Relaxed crystal structures

HfTaOs2 (Fm-3m), relaxed in r2SCAN:
{"group": "Fm-3m", "cell": {"a": 6.406}, "sites": [["Os", "8c", 0.25, 0.25, 0.25], ["Ta", "4a", 0, 0, 0], ["Hf", "4b", 0.5, 0.5, 0.5]]}

TaIr2Zn (Fm-3m), relaxed in PBE:
{"group": "Fm-3m", "cell": {"a": 6.26}, "sites": [["Ir", "8c", 0.25, 0.25, 0.25], ["Ta", "4a", 0, 0, 0], ["Zn", "4b", 0.5, 0.5, 0.5]]}

Ti2TaAl (Fm-3m), relaxed in PBE:
{"group": "Fm-3m", "cell": {"a": 6.462}, "sites": [["Ti", "8c", 0.25, 0.25, 0.25], ["Ta", "4a", 0, 0, 0], ["Al", "4b", 0.5, 0.5, 0.5]]}

Ti2TaRu (Fm-3m), relaxed in PBE:
{"group": "Fm-3m", "cell": {"a": 6.336}, "sites": [["Ti", "8c", 0.25, 0.25, 0.25], ["Ta", "4a", 0, 0, 0], ["Ru", "4b", 0.5, 0.5, 0.5]]}

Ru2TaGa (Fm-3m), relaxed in PBEsol:
{"group": "Fm-3m", "cell": {"a": 6.126}, "sites": [["Ru", "8c", 0.25, 0.25, 0.25], ["Ta", "4a", 0, 0, 0], ["Ga", "4b", 0.5, 0.5, 0.5]]}

TiTaOs2 (Fm-3m), relaxed in PBE:
{"group": "Fm-3m", "cell": {"a": 6.287}, "sites": [["Os", "8c", 0.25, 0.25, 0.25], ["Ta", "4a", 0, 0, 0], ["Ti", "4b", 0.5, 0.5, 0.5]]}
